Relaxed point defects in MgAl2O4 (P4122)

Each is one defect in a periodic cell, named by the atoms that it adds and removes. Nearby atoms may have rearranged, and its site needn't be the most stable one. Unless it was free, the lattice is the bulk crystal's, which may come from another functional.

O in place of one Mg atom (Al32Mg15O65, charge -2), loosely relaxed in r2SCAN:
112
Lattice="5.6933 5.6933 -8.006 5.6933 -5.6933 -8.006 -5.6933 5.6933 -8.006" pbc="T T T"
Mg 4.431 5.72 -22.142
Mg 5.67 4.299 -19.982
O 4.176 5.635 -19.972
O 7.19 2.908 -19.907
O 5.746 1.533 -18.062
O 2.799 4.214 -18.117
Al 7.098 2.858 -18.007
O 5.758 4.212 -17.96
O 2.778 1.523 -17.914
O 8.472 1.527 -17.939
O 2.798 7.209 -17.93
Al 4.231 4.278 -17.025
O 4.256 0.116 -16.07
O 7.189 2.826 -16.111
O 1.577 2.853 -16.12
O 4.181 5.786 -16.059
O 1.477 8.475 -16.119
O 7.146 0.1 -15.964
Al 8.603 1.429 -16.029
Al 2.862 1.532 -16.021
Mg 5.715 1.453 -16.006
O 1.51 5.767 -15.972
Al 2.831 7.118 -16.02
O 4.225 2.843 -15.913
Al 1.441 4.236 -15.027
Al 1.358 9.915 -15.001
O 2.912 1.541 -14.1
O 8.61 1.509 -14.114
Al -1.34 2.818 -14.063
O -0.056 4.212 -14.056
O 5.631 4.213 -14.06
O 2.876 7.215 -14.107
Mg 4.272 0.015 -14.038
O 5.636 1.537 -13.962
Al 4.295 2.868 -14.003
Mg 4.27 5.716 -14.018
O -0.078 7.179 -13.959
Al -1.427 8.533 -13.984
O 2.895 4.21 -13.918
O -0.068 9.789 -13.938
O -0.067 1.545 -13.781
Al 1.461 1.469 -12.993
Al 7.17 1.454 -13.037
Al 1.427 7.153 -13
O 7.195 -0.044 -12.064
O -1.523 2.936 -12.093
O 4.189 2.909 -12.114
O -1.524 8.582 -12.083
Al 2.843 -1.394 -12.016
Mg 5.691 -1.399 -12.013
Al 8.536 -1.385 -12.016
O 1.524 -0.055 -12.037
O 4.182 -0.044 -11.982
Mg -0.01 4.29 -12.014
Al 2.842 4.305 -12.008
Mg 5.701 4.306 -12.03
O -1.512 5.648 -11.956
O 1.498 5.645 -12.043
O 4.161 5.64 -11.989
O 7.201 -2.755 -11.925
O 1.521 2.923 -11.901
O 7.197 2.894 -11.938
Al -1.441 1.467 -11.046
Al 4.254 1.46 -11.018
Al -1.475 7.149 -10.988
O 2.792 -1.487 -10.108
O 0.064 1.529 -10.058
O 5.758 1.489 -10.058
O 5.719 4.116 -10.055
O -2.919 4.194 -10.112
O 2.793 4.188 -10.117
Al 7.022 -2.864 -9.963
O 5.739 -1.479 -9.967
Mg 1.415 0.02 -10.005
Mg 7.108 -0.005 -10.016
Al 7.091 2.848 -10.038
Al 1.41 2.871 -10.008
O 0.05 4.194 -9.962
Mg 1.406 5.706 -9.983
O 2.805 1.518 -9.914
Al 4.241 -1.465 -8.992
Al 4.267 4.237 -9.016
Al -1.477 4.289 -9.009
O 4.168 0.069 -8.05
O 1.508 2.816 -8.101
O 3.95 5.636 -8.053
O 1.503 0.09 -7.964
Mg -0.007 1.443 -8.007
Al 2.851 1.423 -7.999
Mg 5.683 1.392 -8.006
O -5.315 5.572 -7.955
O -3.709 5.602 -7.976
O 4.119 -2.843 -7.9
O -1.526 2.824 -7.914
O 4.204 2.782 -7.907
Al 1.463 -1.429 -7.005
Al 1.471 4.287 -7.01
O 2.878 1.508 -6.087
O -0.065 4.199 -6.06
Mg 4.267 -0.008 -6.002
O -0.078 1.531 -5.958
Al -1.426 2.875 -6.007
O 2.886 -1.483 -5.9
O -2.828 4.188 -5.902
O 2.9 4.189 -5.899
Al 1.426 1.469 -4.968
O -1.529 2.919 -4.114
Al 2.84 -1.39 -3.999
O 1.508 -0.055 -4.043
Al -1.463 1.462 -3.016
O 0.063 1.547 -2.22
Mg 1.266 0.032 -1.906

O in place of one Mg atom (Al32Mg15O65, charge -4), loosely relaxed in r2SCAN:
112
Lattice="5.6933 5.6933 -8.006 5.6933 -5.6933 -8.006 -5.6933 5.6933 -8.006" pbc="T T T"
Mg 4.344 5.696 -21.996
O 4.265 2.897 -20.048
Al 2.913 4.347 -19.951
Mg 5.724 4.297 -20.006
O 7.19 2.934 -19.927
O 4.238 5.655 -19.921
O 5.705 1.565 -18.064
O 2.848 4.249 -18.06
O 8.35 1.582 -18.012
Al 7.073 2.892 -17.974
O 5.753 4.255 -17.976
Mg 1.424 5.687 -17.989
Al 1.434 8.521 -18.006
O 2.78 1.498 -17.915
O 2.829 7.194 -17.886
Al 4.275 4.276 -16.973
Al 8.848 1.182 -16.238
O 1.542 2.823 -16.159
O 4.183 0.107 -16.054
O 7.045 0.169 -16.059
O 7.09 2.941 -16.128
O 1.524 8.458 -16.078
Al 2.745 1.384 -16.008
Mg 5.692 1.504 -16.014
O 4.222 5.794 -16.014
Mg -0.002 7.091 -15.987
Al 2.866 7.112 -15.977
O 1.563 -0.018 -15.946
O 4.178 2.832 -15.898
O 1.53 5.756 -15.949
Al 1.431 4.201 -15.045
O 2.901 1.509 -14.1
O 8.617 1.484 -14.108
O -0.074 4.174 -14.079
O 2.897 7.214 -14.084
Mg 4.341 0.008 -14.036
O 5.637 1.545 -13.951
Al 4.278 2.854 -14.012
O 5.619 4.202 -14.04
Mg 4.288 5.712 -13.982
Al -1.427 8.533 -13.964
O -0.027 9.856 -14.024
O 2.933 -1.487 -13.906
O -0.078 1.504 -13.853
O 2.875 4.181 -13.925
O -0.06 7.182 -13.938
O 8.635 -1.557 -13.722
Al 1.444 1.443 -13.021
Al 7.183 1.458 -13.042
Al 1.449 7.159 -12.982
O 4.167 -2.766 -12.092
O -1.509 2.906 -12.082
O 4.181 2.878 -12.105
O 1.477 5.624 -12.067
Al 2.877 -1.408 -11.991
Mg 5.749 -1.394 -12.018
O 1.543 -0.05 -12.036
O 4.215 -0.048 -11.968
O 7.241 0.006 -12.011
Al -2.842 4.275 -11.976
Mg -0.013 4.256 -12.035
Al 2.832 4.286 -12.016
Mg 5.704 4.251 -12.006
O 4.153 5.582 -12.011
O 7.343 -2.611 -11.907
O 1.503 2.893 -11.916
O 7.218 2.862 -11.908
O -1.496 5.622 -11.942
Al 4.271 1.448 -10.987
Al -1.417 1.48 -10.99
Al -1.479 7.14 -10.99
Al 4.294 7.019 -10.894
O 2.801 -1.456 -10.099
O -2.892 4.161 -10.074
O 2.753 4.194 -10.147
Al 7.12 -2.837 -10.024
Mg 1.432 0.033 -9.982
O 0.085 1.539 -10.012
O 5.779 1.456 -10.028
Al 1.427 2.878 -9.986
O 5.762 4.026 -9.991
O 0.038 4.182 -9.98
Mg 1.328 5.738 -10.026
O 5.758 -1.506 -9.947
O 2.818 1.517 -9.902
O 4.626 6.151 -9.342
Al 4.24 -1.477 -8.989
Al -1.454 4.286 -8.985
Al 4.245 4.39 -9.044
O 1.558 2.848 -8.091
O 4.181 0.041 -8.026
O 4.109 -2.904 -7.948
O 1.517 0.118 -7.936
Al 2.867 1.443 -7.945
Mg 0.049 1.482 -7.935
O 4.224 2.738 -7.888
O -1.488 2.822 -7.88
O 3.498 5.159 -7.657
Al 1.74 4.404 -7.069
Al 1.458 -1.412 -6.984
Al -4.224 4.233 -6.987
Al 4.306 -2.908 -6.095
O 0.034 4.227 -6.065
Mg 4.249 -0.006 -5.976
O 2.871 1.499 -6.011
Al -1.348 2.888 -5.961
O 2.909 -1.527 -5.903
O -0.061 1.533 -5.892
Al 1.327 1.49 -4.711
O 1.538 -0.169 -4.058
O 0.34 1.617 -2.834
Mg 1.062 0.067 -1.844

O in place of one Mg atom (Al32Mg15O65, charge +1, atomic moments summing to 0.9 μB), loosely relaxed in r2SCAN:
112
Lattice="5.6933 5.6933 -8.006 5.6933 -5.6933 -8.006 -5.6933 5.6933 -8.006" pbc="T T T"
Mg 4.346 5.754 -21.986
Al 2.854 4.307 -20.012
Mg 5.687 4.301 -20.018
O 4.181 5.635 -19.97
O 7.186 2.891 -19.923
O 2.818 4.216 -18.108
O 5.724 1.512 -18.049
Al 7.045 2.87 -18.016
O 5.741 4.201 -17.982
O 2.758 1.512 -17.899
O 8.431 1.526 -17.899
Al 1.48 2.927 -17.923
O 2.803 7.186 -17.923
Al 4.255 4.259 -16.996
O 1.559 2.835 -16.107
O 7.122 2.826 -16.104
O 1.507 8.464 -16.11
O 4.148 0.05 -16.05
O 7.276 0.078 -15.965
Mg 5.668 1.404 -16.01
Al 2.811 1.479 -15.966
Al 8.472 1.558 -15.992
O 1.509 5.752 -15.971
O 4.188 5.761 -16.042
Mg 0.003 7.085 -16.007
Al 2.848 7.08 -16.011
O 4.203 2.805 -15.908
Al 1.441 4.236 -15.01
Al 1.467 9.85 -14.961
O 2.909 1.503 -14.085
O 8.606 1.493 -14.129
Al -1.334 2.84 -14.055
O -0.061 4.212 -14.052
O 2.89 7.194 -14.093
O -0.073 9.894 -14.079
Mg 4.287 -0.006 -13.994
O 5.638 1.499 -13.968
Al 4.298 2.848 -14.004
O 5.629 4.19 -14.042
Mg 4.28 5.685 -14.013
O -0.08 7.218 -13.97
Al -1.417 8.548 -14.008
O 8.614 -1.475 -13.931
O -0.056 1.517 -13.9
O 2.896 4.185 -13.91
Al 7.156 1.436 -13.018
Al 1.444 1.454 -13.005
Al 1.423 7.133 -13.018
O 1.518 -0.066 -12.052
O 7.198 -0.078 -12.054
O -1.505 2.907 -12.113
O 4.193 2.895 -12.091
O -1.523 8.602 -12.104
Al 2.84 -1.399 -11.996
Mg 5.696 -1.431 -11.996
O 4.194 -0.085 -11.954
Mg -0.011 4.291 -12.009
Al 2.826 4.27 -12.029
Mg 5.706 4.279 -12.019
O -1.524 5.641 -11.959
O 1.511 5.64 -12.04
O 4.17 5.614 -11.961
O 1.505 2.908 -11.905
O 7.204 2.883 -11.922
O 7.166 -2.838 -11.845
Al 4.054 7.12 -11.069
Al 4.243 1.43 -11.019
Al -1.44 1.459 -11.023
Al -1.476 7.148 -11.005
O 2.776 -1.5 -10.108
O 5.749 1.511 -10.052
O -2.88 4.16 -10.108
O 2.795 4.195 -10.109
Mg 1.401 0.012 -10.011
Mg 7.095 0.005 -10.009
O 0.06 1.518 -10.049
Al 1.391 2.845 -10.01
Al 7.127 2.816 -10.023
O 5.798 4.178 -9.972
Mg -4.212 5.65 -9.985
Mg 1.387 5.696 -10
O 5.751 -1.554 -9.948
O 2.8 1.519 -9.914
O 0.064 4.193 -9.95
Al 4.269 4.097 -9.131
Al 4.224 -1.425 -9.006
Al -1.447 4.222 -9.004
O 5.424 -4.699 -8.495
O 4.263 5.832 -8.252
O 4.177 0.089 -8.056
O 1.508 2.805 -8.103
O 1.504 0.074 -7.965
Mg -0.001 1.412 -8.003
Al 2.834 1.404 -8.004
O -4.005 5.639 -7.958
O 4.052 -2.799 -7.899
O -1.511 2.789 -7.899
O 4.189 2.808 -7.918
Al 1.443 -1.424 -6.993
Al 1.459 4.25 -7.004
O 2.884 1.524 -6.096
Mg 4.269 0.002 -6.005
Al -1.397 2.837 -6.002
O -0.051 4.177 -6.046
O 2.881 -1.491 -5.9
O -0.066 1.504 -5.949
O -2.781 4.166 -5.884
Al 1.443 1.442 -4.991
O -1.505 2.875 -4.078
Al 2.854 -1.421 -4.018
O 1.497 -0.054 -4.013
O -0.093 1.35 -1.936

O in place of one Mg atom (Al32Mg15O65, charge -1, atomic moments summing to 0.9 μB), loosely relaxed in r2SCAN:
112
Lattice="5.6933 5.6933 -8.006 5.6933 -5.6933 -8.006 -5.6933 5.6933 -8.006" pbc="T T T"
Mg 4.341 5.709 -22.093
Mg 5.679 4.293 -20.002
O 4.177 5.631 -19.979
O 7.192 2.9 -19.925
O 5.745 1.521 -18.067
O 2.799 4.213 -18.121
Al 7.094 2.853 -18.015
O 5.752 4.2 -17.975
O 2.793 1.516 -17.919
O 8.472 1.519 -17.945
O 2.799 7.219 -17.922
Al 4.235 4.272 -17.03
O 4.176 0.098 -16.065
O 7.178 2.812 -16.119
O 1.6 2.863 -16.127
O 4.186 5.775 -16.057
O 1.492 8.482 -16.101
O 7.149 0.082 -15.974
Mg 5.707 1.428 -16.013
Al 8.595 1.429 -16.04
Al 2.88 1.548 -16.038
O 1.512 5.771 -15.971
Al 2.845 7.101 -16.019
O 4.232 2.833 -15.917
O 0.385 0.356 -15.723
Al 1.449 4.238 -15.029
Al 1.437 9.832 -14.93
O 2.897 1.523 -14.12
O 8.599 1.507 -14.116
Al -1.361 2.828 -14.082
O -0.054 4.194 -14.065
O 5.636 4.201 -14.053
O 2.885 7.212 -14.106
Mg 4.287 0.018 -14.024
O 5.633 1.53 -13.963
Al 4.304 2.866 -14.003
Mg 4.283 5.705 -14.012
O -0.069 7.186 -13.966
Al -1.425 8.525 -13.997
O -0.063 9.816 -14.005
O 2.902 4.198 -13.916
O -0.074 1.525 -13.797
Al 1.464 1.461 -12.989
Al 7.162 1.463 -13.027
Al 1.435 7.134 -13.001
O 7.198 -0.04 -12.061
O -1.522 2.919 -12.1
O 4.192 2.904 -12.103
O 1.498 5.629 -12.051
O -1.512 8.585 -12.099
Al 2.852 -1.401 -11.997
Mg 5.697 -1.4 -12.011
Al 8.536 -1.393 -12.013
O 1.527 -0.065 -12.049
O 4.186 -0.049 -11.975
Mg -0.011 4.28 -12.021
Al 2.836 4.297 -12.015
Mg 5.691 4.302 -12.01
O -1.514 5.638 -11.965
O 4.164 5.63 -11.977
O 7.208 -2.76 -11.927
O 1.514 2.909 -11.911
O 7.19 2.908 -11.914
Al -1.447 1.459 -11.039
Al 4.25 1.451 -11.01
Al -1.462 7.147 -11.009
O 2.792 -1.496 -10.108
O 0.06 1.518 -10.061
O 5.756 1.524 -10.053
O -2.918 4.213 -10.097
O 2.78 4.175 -10.124
Al 7.021 -2.855 -9.961
O 5.743 -1.479 -9.964
Mg 1.409 0.006 -10.008
Mg 7.107 0.008 -10.016
Al 1.4 2.855 -10.015
Al 7.099 2.863 -10.013
O 0.051 4.187 -9.967
Mg 1.402 5.699 -9.998
O 2.797 1.509 -9.917
O 5.756 4.2 -9.947
Al 4.24 -1.468 -8.994
Al 4.214 4.217 -9.022
Al -1.458 4.272 -9.013
O 4.174 0.065 -8.055
O 1.507 2.808 -8.106
O 3.975 5.643 -8.069
O 1.501 0.075 -7.966
Mg -0.002 1.43 -8.01
Al 2.845 1.404 -8.003
Mg 5.683 1.391 -8.008
O -3.945 5.645 -7.962
O 4.115 -2.851 -7.909
O -1.519 2.818 -7.911
O 4.19 2.774 -7.913
Al 1.46 -1.445 -7.011
Al 1.463 4.274 -7.012
O 2.884 1.504 -6.095
O -0.064 4.197 -6.059
Mg 4.274 -0.012 -6.01
O -0.069 1.525 -5.961
Al -1.401 2.86 -6.001
O 2.889 -1.495 -5.908
O -2.795 4.193 -5.898
O 2.9 4.186 -5.907
Al 1.437 1.473 -4.985
O 1.511 -0.06 -4.063
O -1.521 2.918 -4.113
Al 2.846 -1.401 -4.015
Al -1.456 1.46 -3.013
O 0.076 1.538 -2.216
Mg 1.348 0.069 -2.038

O in place of one Mg atom (Al32Mg15O65, charge -3, atomic moments summing to 0.9 μB), loosely relaxed in r2SCAN:
112
Lattice="5.6933 5.6933 -8.006 5.6933 -5.6933 -8.006 -5.6933 5.6933 -8.006" pbc="T T T"
Mg 4.399 5.756 -22.028
O 4.239 2.921 -20.09
Mg 5.714 4.297 -20.004
Al 2.897 4.363 -20.023
O 4.226 5.66 -19.955
O 7.181 2.913 -19.905
O 2.842 4.231 -18.1
O 5.723 1.537 -18.048
Al 1.443 2.853 -18.037
Al 7.084 2.86 -17.987
Mg 1.424 5.671 -17.996
Al 1.446 8.497 -18.022
O 2.794 1.497 -17.922
O 8.396 1.546 -17.914
O 5.762 4.215 -17.949
O 2.83 7.181 -17.902
Al 4.253 4.255 -16.984
O 1.553 2.827 -16.167
O 7.151 2.83 -16.084
O 1.526 8.451 -16.088
O 1.584 -0.03 -15.96
O 4.181 0.08 -16.04
Al 2.736 1.382 -15.998
Mg 5.652 1.44 -16.006
Al 8.556 1.422 -16
O 1.522 5.748 -15.958
O 4.204 5.77 -16.022
Mg -0.003 7.108 -16.003
Al 2.853 7.093 -15.986
O 7.077 0.102 -15.949
O 4.184 2.812 -15.9
Al 1.436 4.201 -15.043
O 2.892 1.502 -14.089
O 8.594 1.533 -14.083
Al -1.348 2.831 -14.075
O -0.057 4.212 -14.063
O 2.887 7.195 -14.086
Mg 4.289 -0.001 -14.01
Al 4.27 2.839 -14.009
O 5.624 4.177 -14.048
Mg -1.436 5.712 -13.983
Mg 4.282 5.689 -13.986
O -0.065 7.209 -13.953
Al -1.425 8.569 -14.001
O -0.03 9.871 -14.031
O 8.629 -1.459 -13.886
O 5.621 1.517 -13.947
O 2.878 4.172 -13.917
O -0.058 1.551 -13.828
Al 1.452 1.454 -12.992
Al 7.156 1.453 -13.024
Al 1.439 7.15 -12.986
O 4.134 -2.788 -12.074
O -1.496 2.924 -12.08
O 4.179 2.874 -12.101
O 7.339 -2.61 -11.981
Al 2.858 -1.413 -11.98
Mg 5.712 -1.42 -11.989
O 1.532 -0.055 -12.021
O 7.221 -0.018 -12.034
Mg 5.708 4.244 -12.008
Al -2.833 4.276 -11.988
Mg -0.001 4.284 -12.013
Al 2.836 4.288 -12.003
O 1.491 5.637 -12.039
O 4.153 5.582 -12.008
O 4.196 -0.061 -11.949
O 1.511 2.906 -11.89
O 7.229 2.856 -11.916
O -1.491 5.64 -11.947
Al 4.264 1.446 -10.98
Al -1.416 1.479 -11.006
Al -1.466 7.157 -11.003
Al 4.278 7.041 -10.906
O 2.791 -1.478 -10.079
O -2.885 4.161 -10.087
O 2.778 4.201 -10.112
Mg 1.426 0.021 -9.976
O 5.779 1.435 -10.039
O 0.079 1.528 -10.018
Al 1.424 2.873 -9.981
O 5.79 3.985 -10.015
O 0.051 4.187 -9.951
Mg 1.381 5.711 -9.977
O 5.758 -1.522 -9.949
O 2.808 1.519 -9.888
O 4.873 6.114 -9.456
Al 4.298 4.381 -9.068
Al 4.248 -1.46 -8.978
Al -1.464 4.267 -8.983
O 1.514 2.828 -8.077
O 4.179 0.075 -8.031
Al 2.856 1.448 -7.951
O 4.105 -2.859 -7.912
O 1.515 0.086 -7.935
Mg 0.022 1.44 -7.949
O -1.501 2.803 -7.879
O 4.207 2.808 -7.908
O 3.807 5.551 -7.828
Al 1.467 -1.431 -6.971
Al -4.228 4.229 -6.999
Al 1.495 4.294 -6.982
O 2.868 1.531 -6.036
O -0.05 4.191 -6.028
O 2.92 -1.504 -5.901
O -0.076 1.516 -5.903
Al -1.404 2.845 -5.95
O -2.787 4.184 -5.885
Al 1.328 1.478 -4.746
O 1.545 -0.169 -4.07
O 0.349 1.62 -2.856
Mg 1.192 0.02 -1.898

O in place of one Al atom (Al31Mg16O65, charge +1, atomic moments summing to 1.8 μB), loosely relaxed in r2SCAN:
112
Lattice="5.6933 5.6933 -8.006 5.6933 -5.6933 -8.006 -5.6933 5.6933 -8.006" pbc="T T T"
Mg 5.616 4.227 -20.022
O 4.156 5.616 -19.967
O 7.204 2.951 -19.935
Al 4.245 7.138 -19.02
O 5.774 1.538 -18.07
O 2.784 4.183 -18.11
Al 7.103 2.868 -18.012
O 5.765 4.212 -17.999
O 2.793 1.502 -17.939
O 8.514 1.537 -17.914
O 2.788 7.193 -17.922
Al 4.243 4.264 -17.033
O 4.219 0.067 -16.088
Al 2.872 1.398 -16.071
O 1.512 2.774 -16.096
O 7.232 2.82 -16.11
O 4.181 5.76 -16.065
O 1.5 8.48 -16.105
O 1.528 0.055 -15.971
O 7.233 0.081 -15.955
O 9.909 0.073 -16.021
Mg 0.037 1.387 -16.035
Mg 5.717 1.421 -16.016
Al 8.562 1.408 -16.012
O 4.23 2.816 -15.955
O 1.503 5.738 -15.956
Al 2.841 7.092 -16.013
Al 1.453 4.216 -14.991
Al 1.445 9.937 -15.008
O 3.122 1.497 -14.261
O 8.65 1.511 -14.09
O 5.637 4.206 -14.05
O 2.898 7.206 -14.105
O -0.075 9.848 -14.058
Mg 9.927 -0.077 -14
Mg 4.327 -0.022 -14.024
O 5.677 1.52 -13.976
Al 4.325 2.879 -14.013
O -0.075 4.13 -14.042
Mg -1.406 5.701 -14.009
Mg 4.282 5.7 -14.018
O -0.067 7.193 -13.965
O 2.903 4.184 -13.911
O 0.062 1.28 -13.819
O 1.224 1.194 -13.007
Al 7.162 1.449 -12.998
Al 1.449 7.161 -13.023
O 1.306 0.023 -12.173
O 7.194 -0.067 -12.055
O -1.505 2.895 -12.119
O 4.183 2.904 -12.109
O -1.53 8.567 -12.106
Al 2.922 -1.485 -12.031
Mg 5.698 -1.405 -12.011
Al 8.514 -1.421 -12.004
O 4.134 -0.072 -11.98
Mg -0.024 4.323 -11.998
Al 2.881 4.325 -12.005
Mg 5.698 4.284 -12.003
O -1.521 5.633 -11.967
O 4.205 5.639 -11.971
O 1.519 5.674 -12.043
O 7.185 -2.799 -11.912
O 7.206 2.9 -11.916
O 1.498 3.123 -11.761
Al 4.218 1.453 -11.028
Al -1.443 7.133 -11.003
O 2.781 -1.465 -10.141
O 0.056 1.531 -10.052
O 5.739 1.503 -10.065
O -2.895 4.181 -10.101
O 2.818 4.234 -10.063
O 5.764 -4.193 -10.043
Al 7.094 -2.85 -10.009
O 5.743 -1.52 -9.967
Mg 1.386 0.037 -9.987
Mg 7.09 -0.005 -10.002
Al 7.092 2.841 -10.008
O 5.76 4.182 -9.956
Mg 1.421 5.717 -10.003
O 2.775 1.513 -9.924
Al 1.401 2.875 -9.949
O 0.067 4.219 -9.933
Al 4.244 -1.448 -9.008
Al -1.454 4.239 -9.008
Al 4.266 4.245 -8.985
O 1.503 2.795 -8.082
O 1.498 0.073 -7.973
O 4.172 0.05 -8.046
Mg -0.013 1.415 -8.006
Al 2.842 1.402 -8.006
Mg 5.689 1.396 -8.012
O 4.23 -2.912 -7.871
O -1.513 2.799 -7.914
O 4.183 2.784 -7.91
Al 1.431 -1.425 -7.012
Al 1.441 4.251 -7.01
O 2.893 1.493 -6.102
Al 4.195 -2.759 -5.987
O -0.059 1.507 -5.968
Al -1.392 2.834 -6.025
Al 4.273 2.821 -6.01
O -0.06 4.173 -6.048
O 2.87 -1.476 -5.906
O -2.797 4.19 -5.9
O 2.876 4.165 -5.907
Al 1.446 1.447 -5.004
O -1.483 2.877 -4.104
Al 2.832 -1.39 -3.983
O 1.506 -0.058 -4.04
Al -1.427 1.436 -2.999
Mg 1.413 -0.011 -2.003

O in place of one Al atom (Al31Mg16O65, charge -1), loosely relaxed in r2SCAN:
112
Lattice="5.6933 5.6933 -8.006 5.6933 -5.6933 -8.006 -5.6933 5.6933 -8.006" pbc="T T T"
Mg 5.657 4.243 -20.005
O 4.168 5.62 -19.974
O 7.199 2.89 -19.913
O 5.768 1.527 -18.051
O 2.789 4.197 -18.11
Al 7.105 2.862 -18.008
O 5.757 4.194 -17.965
O 2.799 1.511 -17.933
O 8.507 1.528 -17.9
O 2.797 7.197 -17.925
Al 4.247 4.27 -17.017
O 4.207 0.064 -16.087
O 1.501 2.786 -16.115
O 7.225 2.81 -16.097
O 4.181 5.774 -16.056
O 1.499 8.499 -16.096
O 1.519 0.058 -16.011
O 9.894 0.067 -16.036
Al 2.874 1.406 -16.028
Mg 5.701 1.423 -16.006
Al 8.555 1.409 -16.004
O 4.225 2.83 -15.958
O 1.505 5.738 -15.955
Al 2.838 7.102 -16.01
O 7.221 0.085 -15.945
Al 1.462 4.206 -14.976
O 3.047 1.513 -14.238
O 8.628 1.508 -14.088
O -0.071 4.16 -14.051
O 5.635 4.199 -14.054
O 2.898 7.21 -14.11
O -0.081 9.856 -14.053
Mg 9.937 -0.059 -14.016
Mg 4.285 0.021 -14.018
O -0.069 1.379 -13.973
O 5.673 1.525 -13.971
Al -1.419 2.881 -13.983
Al 4.274 2.856 -14.009
Mg -1.397 5.69 -14.002
Mg 4.277 5.697 -14.003
O -0.065 7.197 -13.966
Al -1.41 8.519 -14.012
O 2.913 4.211 -13.918
O 1.257 0.982 -13.395
Al 7.154 1.456 -12.999
Al 1.452 7.157 -13.016
O 7.199 -0.062 -12.051
O -1.505 2.898 -12.107
O 4.212 2.914 -12.107
O -1.522 8.574 -12.102
Al 2.839 -1.404 -12.022
Mg 5.68 -1.398 -12.009
Al 8.523 -1.41 -12.003
O 1.429 -0.172 -12.001
O 4.168 -0.068 -11.971
Al -2.84 4.291 -11.997
Mg 0.039 4.278 -11.987
Al 2.819 4.275 -11.986
Mg 5.685 4.287 -12.007
O -1.501 5.624 -11.961
O 4.187 5.637 -11.965
O 1.518 5.7 -12.038
O 7.187 -2.793 -11.913
O 7.207 2.905 -11.91
O 1.518 3.096 -11.769
Al -1.417 1.449 -11.017
Al 4.195 1.464 -11.041
Al -1.432 7.13 -10.998
Al 4.239 7.139 -11.015
O 5.756 -4.184 -10.063
O 2.796 -1.493 -10.098
O 5.734 1.511 -10.063
O -2.896 4.183 -10.104
Al 7.097 -2.843 -10.005
O 5.751 -1.511 -9.964
Mg 1.393 0.042 -10.017
Mg 7.089 0.007 -10.001
O 0.049 1.525 -10.022
Al 7.093 2.844 -10.001
Al 1.41 2.883 -10.028
O 5.772 4.188 -9.958
O 2.846 4.253 -10.028
Mg 1.421 5.701 -10.001
O 2.798 1.509 -9.894
O 0.052 4.227 -9.904
Al 4.247 -1.446 -8.999
Al -1.455 4.245 -8.999
Al 4.273 4.247 -8.987
O 1.508 2.801 -8.091
Mg 5.712 -4.308 -8.036
O 1.506 0.071 -7.959
O 4.182 0.057 -8.036
Mg -0.001 1.426 -8.006
Al 2.843 1.411 -8.013
Mg 5.694 1.403 -8.009
O 4.219 -2.907 -7.885
O -1.517 2.798 -7.905
O 4.196 2.789 -7.9
Al 1.441 -1.435 -7.003
Al -4.248 4.289 -6.984
Al 1.434 4.25 -7.016
O 2.896 1.495 -6.095
O -0.065 1.518 -5.957
Al -1.412 2.854 -6.009
O -0.069 4.191 -6.049
O 2.894 -1.498 -5.905
O -2.794 4.192 -5.91
O 2.878 4.169 -5.906
Al 1.444 1.45 -5.004
O -1.509 2.9 -4.1
O 1.513 -0.06 -4.047
Mg 1.419 0 -2.013
